Relaxed crystal structures

Li2NiO2 (Immm), relaxed in r2SCAN+U:
{"group": "Immm", "cell": {"a": 2.769, "b": 3.738, "c": 8.918}, "sites": [["Li", "4i", 0, 0, 0.2995], ["Ni", "2a", 0, 0, 0], ["O", "4j", 0.5, 0, 0.1423]]}

Na2NiO2 (Cmc21), relaxed in r2SCAN+U:
{"group": "Cmc2_1", "cell": {"a": 2.811, "b": 10.034, "c": 8.233}, "sites": [["Na", "4a", 0, 0.1041, 0], ["Na", "4a", 0, 0.3501, 0.1781], ["Ni", "4a", 0, 0.3785, 0.8459], ["O", "4a", 0, 0.0199, 0.2578], ["O", "4a", 0, 0.2212, 0.4406]]}
